Relaxed structures from a DFT study of Sb on Al's site at the inversion domain boundary of the type IDB* on (10-10) in AlN (P63mc)

They can include metastable forms and reference structures, such as a clean host or a free molecule. Learned potentials proposed many of the starting structures, and made any amorphous part.

A guest at one site (Al167N168Sb), relaxed in r2SCAN:
336
Lattice="9.3213 0 0 0 9.9579 0 0 0 37.7299" pbc="T T T"
N 3.107 3.067 0.835
N 6.213 3.067 0.82
N 9.319 3.067 0.835
Al 3.107 4.968 0.838
Al 6.213 4.967 0.832
Al 9.319 4.968 0.838
N 3.106 8.046 0.847
N 6.213 8.045 0.844
N 9.32 8.046 0.847
Al 3.106 9.945 0.845
Al 6.213 9.942 0.842
Al 9.32 9.945 0.845
N 1.552 0.582 1.741
N 4.66 0.576 1.74
N 7.766 0.576 1.74
Al 1.552 2.482 1.726
Al 4.668 2.476 1.716
Al 7.758 2.476 1.716
N 1.552 5.559 1.731
N 4.663 5.561 1.729
N 7.763 5.561 1.729
Al 1.552 7.458 1.741
Al 4.661 7.459 1.741
Al 7.765 7.459 1.741
N 1.552 3.075 3.523
N 4.677 3.07 3.495
N 7.749 3.07 3.495
Al 1.552 4.982 3.525
Al 4.666 4.97 3.518
Al 7.76 4.97 3.518
N 1.552 8.057 3.536
N 4.665 8.053 3.538
N 7.761 8.053 3.538
Al 4.664 9.95 3.539
Al 7.762 9.95 3.539
Al 1.552 9.951 3.535
N 0.001 0.577 4.436
N 3.103 0.577 4.436
N 6.213 0.582 4.442
Al 3.127 2.468 4.369
Al 6.213 2.483 4.424
Al 9.299 2.468 4.369
N 3.114 5.583 4.399
N 6.213 5.553 4.43
N 9.312 5.583 4.399
Al 3.107 7.478 4.43
Al 6.213 7.453 4.436
Al 9.319 7.478 4.43
N 3.261 3.104 6.105
N 9.164 3.104 6.105
Al 3.11 0.014 6.249
Al 9.316 0.014 6.249
N 6.213 3.073 6.232
Al 3.142 5.009 6.184
Al 6.213 4.961 6.232
Al 9.284 5.009 6.184
N 6.213 8.047 6.237
N 3.109 8.083 6.239
N 9.317 8.083 6.239
Al 6.213 9.933 6.24
N 1.552 5.604 7.02
N 4.666 0.558 7.118
N 7.76 0.558 7.118
Al 4.697 2.47 7.112
Al 7.729 2.47 7.112
N 4.665 5.55 7.099
N 7.761 5.55 7.099
Al 1.552 7.488 7.099
Al 4.661 7.466 7.12
Al 7.765 7.466 7.12
N 1.552 0.613 7.182
Sb 1.552 2.777 7.355
Al 1.552 5.589 8.948
Al 4.656 0.615 9.009
Al 7.77 0.615 9.009
N 4.643 2.542 9.008
N 7.783 2.542 9.008
Al 4.659 5.589 8.989
Al 7.767 5.589 8.989
N 1.552 7.524 8.99
N 4.668 7.505 9
N 7.758 7.505 9
Al 1.552 0.506 9.123
N 1.552 2.274 9.523
N 6.213 0.037 9.873
Al 6.213 3.115 9.881
N 0.009 4.991 9.86
N 3.095 4.991 9.86
N 6.213 5.002 9.865
Al 3.123 8.059 9.882
Al 6.213 8.101 9.871
Al 9.303 8.059 9.882
N 3.155 9.923 9.904
N 9.271 9.923 9.904
Al 3.129 3.091 9.994
Al 9.297 3.091 9.994
Al 3.113 0.625 11.689
Al 6.213 0.62 11.684
Al 9.313 0.625 11.689
N 6.213 2.522 11.683
Al 0.002 5.589 11.677
Al 3.103 5.589 11.677
Al 6.213 5.608 11.67
N 3.106 7.48 11.679
N 6.213 7.503 11.667
N 9.32 7.48 11.679
N 3.154 2.521 11.778
N 9.272 2.521 11.778
N 1.552 0.028 12.57
N 4.665 0.025 12.582
N 7.761 0.025 12.582
Al 1.552 3.094 12.6
Al 4.688 3.117 12.62
Al 7.738 3.117 12.62
N 1.552 4.997 12.571
N 4.667 5.017 12.572
N 7.759 5.017 12.572
Al 1.552 8.083 12.568
Al 4.66 8.085 12.571
Al 7.766 8.085 12.571
Al 1.552 0.621 14.37
Al 4.663 0.623 14.374
Al 7.763 0.623 14.374
N 1.552 2.519 14.393
N 4.673 2.523 14.402
N 7.753 2.523 14.402
Al 1.552 5.6 14.364
Al 4.661 5.607 14.368
Al 7.765 5.607 14.368
N 1.552 7.5 14.364
N 4.661 7.503 14.367
N 7.765 7.503 14.367
N 3.106 0.034 15.265
N 6.213 0.033 15.272
N 9.32 0.034 15.265
Al 3.108 3.113 15.274
Al 6.213 3.118 15.295
Al 9.318 3.113 15.274
N 3.107 5.014 15.261
N 6.213 5.018 15.268
N 9.319 5.014 15.261
Al 3.106 8.093 15.261
Al 6.213 8.094 15.264
Al 9.32 8.093 15.261
Al 3.106 0.629 17.057
Al 6.213 0.629 17.062
Al 9.32 0.629 17.057
N 3.107 2.529 17.066
N 6.213 2.528 17.079
N 9.319 2.529 17.066
Al 3.106 5.609 17.054
Al 6.213 5.611 17.059
Al 9.32 5.609 17.054
N 3.106 7.508 17.055
N 6.213 7.509 17.058
N 9.32 7.508 17.055
Al 1.552 8.1 17.949
N 1.552 0.041 17.952
N 4.658 0.041 17.954
N 7.768 0.041 17.954
Al 1.552 3.121 17.955
Al 4.658 3.122 17.96
Al 7.768 3.122 17.96
N 1.552 5.021 17.95
N 4.659 5.021 17.952
N 7.767 5.021 17.952
Al 4.659 8.1 17.95
Al 7.767 8.1 17.95
Al 1.552 0.636 19.743
Al 4.659 0.636 19.744
Al 7.767 0.636 19.744
N 1.552 2.535 19.748
Al 1.552 5.615 19.742
Al 4.659 5.615 19.743
Al 7.767 5.615 19.743
N 1.552 7.514 19.743
N 4.659 7.514 19.744
N 7.767 7.514 19.744
N 4.659 2.535 19.751
N 7.768 2.535 19.751
N -0.001 0.048 20.639
N 3.105 0.048 20.639
N 6.213 0.048 20.638
Al 0 3.128 20.64
Al 3.105 3.128 20.64
Al 6.213 3.128 20.64
N -0.001 5.027 20.638
N 3.105 5.027 20.638
N 6.213 5.027 20.638
Al -0.001 8.107 20.636
Al 3.106 8.107 20.636
Al 6.213 8.107 20.636
Al -0.001 0.641 22.43
Al 3.106 0.641 22.43
Al 6.213 0.641 22.43
N -0.001 2.541 22.433
N 3.106 2.541 22.433
N 6.213 2.541 22.433
Al 3.106 5.62 22.43
Al 6.213 5.62 22.429
Al 9.32 5.62 22.43
N 3.106 7.521 22.43
N 6.213 7.521 22.43
N 9.32 7.521 22.43
N 1.552 0.054 23.324
N 4.659 0.054 23.323
N 7.767 0.054 23.323
Al 1.552 3.137 23.319
Al 4.659 3.137 23.318
Al 7.767 3.137 23.318
N 1.552 5.034 23.323
N 4.659 5.034 23.323
N 7.767 5.034 23.323
Al 1.552 8.116 23.317
Al 4.659 8.116 23.317
Al 7.767 8.116 23.317
Al 1.552 0.652 25.12
Al 4.659 0.652 25.12
Al 7.767 0.652 25.12
N 1.552 2.541 25.114
N 4.659 2.541 25.114
N 7.767 2.541 25.114
Al 1.552 5.631 25.12
Al 4.659 5.631 25.12
Al 7.767 5.631 25.12
N 1.552 7.52 25.113
N 4.659 7.52 25.113
N 7.767 7.52 25.113
N 3.106 0.07 25.982
N 6.213 0.07 25.982
N 9.32 0.07 25.982
Al 3.106 3.129 25.977
Al 6.213 3.129 25.977
Al 9.32 3.129 25.977
N 3.106 5.049 25.981
N 6.213 5.049 25.981
N 9.32 5.049 25.981
Al 3.106 8.108 25.977
Al 6.213 8.108 25.977
Al 9.32 8.108 25.977
N 3.106 3.035 27.856
N 6.213 3.035 27.856
N 9.32 3.035 27.856
Al 3.106 4.955 27.859
Al 6.213 4.955 27.859
Al 9.32 4.955 27.859
N 3.106 8.014 27.856
N 6.213 8.014 27.856
N 9.32 8.014 27.856
Al 3.106 9.933 27.859
Al 6.213 9.934 27.859
Al 9.32 9.933 27.859
N 1.552 0.564 28.725
N 4.659 0.564 28.725
N 7.767 0.564 28.725
Al 1.552 2.453 28.716
Al 4.659 2.453 28.716
Al 7.767 2.453 28.716
N 1.552 5.543 28.724
N 4.659 5.543 28.725
N 7.767 5.543 28.725
Al 1.552 7.432 28.716
Al 4.659 7.432 28.717
Al 7.767 7.432 28.717
N 1.552 3.05 30.514
N 4.659 3.05 30.514
N 7.767 3.05 30.514
Al 1.552 4.946 30.518
Al 4.659 4.946 30.518
Al 7.767 4.946 30.518
N 1.552 8.029 30.515
N 4.659 8.029 30.515
N 7.767 8.029 30.515
Al 1.552 9.925 30.519
Al 4.659 9.925 30.519
Al 7.767 9.925 30.519
N 3.106 0.562 31.408
N 6.213 0.562 31.408
N 9.32 0.562 31.408
Al -0.001 2.463 31.405
Al 3.106 2.463 31.405
Al 6.213 2.463 31.405
N 3.106 5.541 31.407
N 6.213 5.541 31.407
N 9.32 5.541 31.407
Al 3.106 7.442 31.407
Al 6.213 7.442 31.407
Al 9.32 7.442 31.407
N -0.001 3.056 33.198
N 3.105 3.056 33.198
N 6.213 3.055 33.198
Al -0.001 4.955 33.198
Al 3.106 4.955 33.198
Al 6.213 4.955 33.198
N -0.001 8.034 33.201
N 3.106 8.034 33.201
N 6.213 8.034 33.201
Al -0.001 9.933 33.2
Al 3.106 9.933 33.2
Al 6.213 9.933 33.2
N 1.552 0.568 34.094
N 4.659 0.568 34.093
N 7.767 0.568 34.093
Al 1.552 2.467 34.091
Al 4.659 2.467 34.089
Al 7.767 2.467 34.089
N 1.552 5.547 34.092
N 4.659 5.547 34.091
N 7.767 5.547 34.091
Al 1.552 7.446 34.095
Al 4.659 7.446 34.094
Al 7.767 7.446 34.094
N 1.552 3.061 35.882
N 4.658 3.061 35.879
N 7.768 3.061 35.879
Al 1.552 4.961 35.884
Al 4.659 4.961 35.882
Al 7.767 4.961 35.882
N 1.552 8.04 35.888
N 4.659 8.04 35.887
N 7.767 8.04 35.887
Al 1.552 9.939 35.886
Al 4.659 9.939 35.885
Al 7.767 9.939 35.885
N 3.106 0.573 36.782
N 6.213 0.572 36.779
N 9.32 0.573 36.782
Al 3.106 2.473 36.774
Al 6.213 2.471 36.766
Al 9.32 2.473 36.774
N 3.106 5.553 36.777
N 6.213 5.554 36.773
N 9.32 5.553 36.777
Al 3.106 7.452 36.782
Al 6.213 7.452 36.78
Al 9.32 7.452 36.782

A guest at one site (Al167N168Sb), relaxed in r2SCAN:
336
Lattice="9.3213 0 0 0 9.9579 0 0 0 37.7299" pbc="T T T"
N 6.213 3.056 0.839
Al 6.213 4.956 0.843
N 6.213 8.037 0.842
N 0 3.057 0.854
N 3.104 3.057 0.854
Al 3.107 4.958 0.85
Al 9.319 4.958 0.85
N 3.106 8.036 0.852
N 9.32 8.036 0.852
Al 0 9.935 0.861
Al 3.104 9.935 0.861
Al 6.213 9.934 0.857
Al 4.665 2.466 1.734
Al 7.762 2.466 1.734
N 1.552 5.546 1.741
N 4.664 5.547 1.74
N 7.762 5.547 1.74
Al 1.552 7.449 1.749
Al 4.665 7.447 1.741
Al 7.761 7.447 1.741
N 1.552 0.571 1.765
N 4.658 0.568 1.757
N 7.768 0.568 1.757
Al 1.552 2.468 1.752
N 4.675 3.058 3.519
N 7.751 3.058 3.52
Al 1.552 4.963 3.537
Al 4.664 4.962 3.535
Al 7.762 4.962 3.535
N 4.67 8.042 3.528
N 7.756 8.042 3.528
N 1.552 8.051 3.54
N 1.552 3.054 3.558
Al 1.552 9.947 3.567
Al 4.66 9.936 3.555
Al 7.766 9.936 3.555
Al 3.139 2.476 4.411
Al 6.213 2.465 4.428
Al 9.287 2.476 4.411
N 6.213 5.548 4.445
N 3.108 5.559 4.397
N 9.318 5.559 4.397
Al 3.116 7.437 4.406
Al 9.31 7.437 4.406
Al 6.213 7.451 4.443
N 3.108 0.567 4.485
N 6.213 0.571 4.45
N 9.318 0.567 4.485
N 6.213 3.056 6.227
N 3.271 3.252 6.167
N 9.155 3.252 6.167
Al 6.213 4.947 6.245
Al 3.123 5.12 6.237
Al 9.303 5.12 6.237
N 3.182 7.935 6.192
N 9.244 7.935 6.192
N 6.213 8.063 6.243
Al 3.116 9.81 6.27
Al 9.31 9.81 6.27
Al 6.213 9.943 6.251
Sb 1.552 2.373 6.886
N 4.637 0.565 7.118
N 7.789 0.565 7.118
Al 4.693 2.49 7.117
Al 7.733 2.49 7.117
N 4.698 5.547 7.136
N 7.728 5.547 7.136
N 1.552 5.589 7.116
Al 4.693 7.438 7.124
Al 7.733 7.438 7.124
Al 1.552 7.704 7.191
N 1.552 9.719 7.32
Al 1.552 0.461 9.033
Al 4.654 0.629 9.008
Al 7.772 0.629 9.008
N 1.552 2.448 8.979
N 4.664 2.552 8.995
N 7.762 2.552 8.995
Al 1.552 5.635 8.98
Al 4.662 5.614 9.006
Al 7.764 5.614 9.006
N 4.661 7.536 9.013
N 7.765 7.536 9.013
N 1.552 7.5 9.096
N 3.131 0.027 9.917
N 9.295 0.027 9.917
N 6.213 0.05 9.872
Al 3.116 3.119 9.86
Al 6.213 3.138 9.872
Al 9.31 3.119 9.86
N 0.005 5.001 9.862
N 3.1 5.001 9.862
N 6.213 5.024 9.882
Al 3.117 8.093 9.904
Al 6.213 8.117 9.877
Al 9.309 8.093 9.904
Al 3.11 0.635 11.691
Al 6.213 0.638 11.675
Al 9.316 0.635 11.691
N 0.002 2.534 11.66
N 3.102 2.534 11.66
N 6.213 2.535 11.666
Al 0.001 5.608 11.667
Al 3.103 5.608 11.667
Al 6.213 5.621 11.676
N 3.114 7.502 11.696
N 6.213 7.519 11.677
N 9.312 7.502 11.696
N 1.552 0.041 12.574
N 4.665 0.047 12.577
N 7.761 0.047 12.577
Al 1.552 3.123 12.563
Al 4.66 3.124 12.562
Al 7.766 3.124 12.562
N 1.552 5.02 12.564
N 4.659 5.022 12.564
N 7.767 5.022 12.564
Al 1.552 8.095 12.573
Al 4.663 8.102 12.578
Al 7.763 8.102 12.578
Al 1.552 0.634 14.366
Al 4.662 0.637 14.367
Al 7.764 0.637 14.367
N 1.552 2.535 14.357
N 4.659 2.537 14.357
N 7.767 2.537 14.357
Al 1.552 5.615 14.359
Al 4.659 5.615 14.359
Al 7.767 5.615 14.359
N 1.552 7.513 14.368
N 4.662 7.514 14.37
N 7.764 7.514 14.37
N 3.107 0.047 15.259
N 6.213 0.048 15.263
N 9.319 0.047 15.259
Al -0.001 3.127 15.254
Al 3.106 3.127 15.254
Al 6.213 3.128 15.254
N -0.001 5.026 15.255
N 3.106 5.026 15.255
N 6.213 5.026 15.255
Al 3.106 8.105 15.26
Al 6.213 8.106 15.264
Al 9.32 8.105 15.26
N 3.106 2.539 17.048
N 6.213 2.54 17.048
N 9.32 2.539 17.048
Al 3.106 5.618 17.048
Al 6.213 5.618 17.048
Al 9.32 5.618 17.048
Al 3.106 0.64 17.051
Al 6.213 0.64 17.053
Al 9.32 0.64 17.051
N 3.106 7.518 17.053
N 6.213 7.517 17.055
N 9.32 7.518 17.053
N 1.552 0.051 17.946
N 4.659 0.051 17.947
N 7.767 0.051 17.947
Al 1.552 3.13 17.944
Al 4.659 3.131 17.944
Al 7.767 3.131 17.944
N 1.552 5.03 17.944
N 4.659 5.03 17.944
N 7.767 5.03 17.944
Al 1.552 8.109 17.946
Al 4.659 8.109 17.947
Al 7.767 8.109 17.947
Al 1.552 0.643 19.738
Al 4.659 0.643 19.739
Al 7.767 0.643 19.739
N 1.552 2.543 19.737
N 4.659 2.543 19.737
N 7.767 2.543 19.737
Al 1.552 5.622 19.737
Al 4.659 5.622 19.737
Al 7.767 5.622 19.737
N 1.552 7.521 19.739
N 4.659 7.521 19.74
N 7.767 7.521 19.74
N 3.106 0.054 20.634
N 6.213 0.054 20.634
N 9.32 0.054 20.634
Al 3.106 3.134 20.632
Al 6.213 3.134 20.632
Al 9.32 3.134 20.632
N 3.106 5.033 20.632
N 6.213 5.033 20.632
N 9.32 5.033 20.632
Al 3.106 8.113 20.633
Al 6.213 8.113 20.633
Al 9.32 8.113 20.633
Al 3.106 0.645 22.427
Al 6.213 0.645 22.427
Al 9.32 0.645 22.427
N 3.106 2.546 22.425
N 6.213 2.546 22.425
N 9.32 2.546 22.425
Al 3.106 5.624 22.426
Al 6.213 5.624 22.426
Al 9.32 5.624 22.426
N 3.106 7.525 22.427
N 6.213 7.525 22.427
N 9.32 7.525 22.427
N 1.552 0.058 23.321
N 4.659 0.058 23.321
N 7.767 0.058 23.321
Al 1.552 3.14 23.315
Al 4.659 3.14 23.315
Al 7.767 3.14 23.315
N 1.552 5.037 23.32
N 4.659 5.037 23.32
N 7.767 5.037 23.32
Al 1.552 8.119 23.316
Al 4.659 8.119 23.316
Al 7.767 8.119 23.316
Al 1.552 0.653 25.12
Al 4.659 0.653 25.12
Al 7.767 0.653 25.12
N 1.552 2.542 25.11
N 4.659 2.542 25.11
N 7.767 2.542 25.11
Al 1.552 5.632 25.119
Al 4.659 5.632 25.119
Al 7.767 5.632 25.119
N 1.552 7.521 25.111
N 4.659 7.521 25.111
N 7.767 7.521 25.111
N 3.106 0.07 25.982
N 6.213 0.07 25.982
N 9.32 0.07 25.982
Al 3.106 3.129 25.977
Al 6.213 3.129 25.977
Al 9.32 3.129 25.977
N 3.106 5.049 25.982
N 6.213 5.049 25.982
N 9.32 5.049 25.982
Al 3.106 8.108 25.978
Al 6.213 8.108 25.978
Al 9.32 8.108 25.978
N 3.106 3.033 27.856
N 6.213 3.033 27.856
N 9.32 3.033 27.856
Al 3.106 4.953 27.861
Al 6.213 4.953 27.861
Al 9.32 4.953 27.861
N 3.106 8.012 27.857
N 6.213 8.012 27.857
N 9.32 8.012 27.857
Al 3.106 9.932 27.862
Al 6.213 9.932 27.862
Al 9.32 9.932 27.862
N 1.552 0.561 28.728
N 4.659 0.561 28.728
N 7.767 0.561 28.728
Al 1.552 2.451 28.719
Al 4.659 2.451 28.719
Al 7.767 2.451 28.719
N 1.552 5.54 28.727
N 4.659 5.54 28.727
N 7.767 5.54 28.727
Al 1.552 7.43 28.719
Al 4.659 7.43 28.719
Al 7.767 7.43 28.719
N 1.552 3.046 30.518
N 4.659 3.046 30.518
N 7.767 3.046 30.518
Al 1.552 4.943 30.523
Al 4.659 4.943 30.523
Al 7.767 4.943 30.523
N 1.552 8.025 30.518
N 4.659 8.025 30.518
N 7.767 8.025 30.518
Al 1.552 9.922 30.524
Al 4.659 9.922 30.524
Al 7.767 9.922 30.524
N 3.106 0.558 31.414
N 6.213 0.558 31.414
N 9.32 0.558 31.414
Al 3.106 2.458 31.412
Al 6.213 2.458 31.412
Al 9.32 2.458 31.412
N 3.106 5.537 31.412
N 6.213 5.537 31.412
N 9.32 5.537 31.412
Al 3.106 7.438 31.412
Al 6.213 7.438 31.412
Al 9.32 7.438 31.412
N -0.001 3.049 33.205
N 3.105 3.049 33.205
N 6.213 3.049 33.206
Al -0.001 4.949 33.205
Al 3.105 4.949 33.205
Al 6.213 4.949 33.205
N -0.001 8.029 33.205
N 3.105 8.029 33.205
N 6.213 8.029 33.206
Al -0.001 9.928 33.208
Al 3.106 9.928 33.208
Al 6.213 9.928 33.208
N 1.552 0.561 34.103
N 4.659 0.561 34.103
N 7.767 0.561 34.103
Al 1.552 2.461 34.101
Al 4.658 2.461 34.1
Al 7.768 2.461 34.1
N 1.552 5.54 34.1
N 4.659 5.54 34.098
N 7.767 5.54 34.098
Al 1.552 7.44 34.101
Al 4.659 7.44 34.1
Al 7.767 7.44 34.1
N 1.552 3.053 35.894
N 4.657 3.053 35.892
N 7.769 3.053 35.892
Al 1.552 4.953 35.893
Al 4.659 4.953 35.891
Al 7.767 4.953 35.891
N 1.552 8.032 35.894
N 4.658 8.033 35.892
N 7.768 8.033 35.892
Al 1.552 9.931 35.897
Al 4.658 9.931 35.897
Al 7.768 9.931 35.897
N 0 0.565 36.795
N 3.105 0.565 36.795
N 6.213 0.564 36.792
Al 0 2.464 36.79
Al 3.105 2.464 36.79
Al 6.213 2.463 36.781
N 3.106 5.544 36.786
N 6.213 5.544 36.781
N 9.32 5.544 36.786
Al 3.106 7.444 36.789
Al 6.213 7.444 36.784
Al 9.32 7.444 36.789
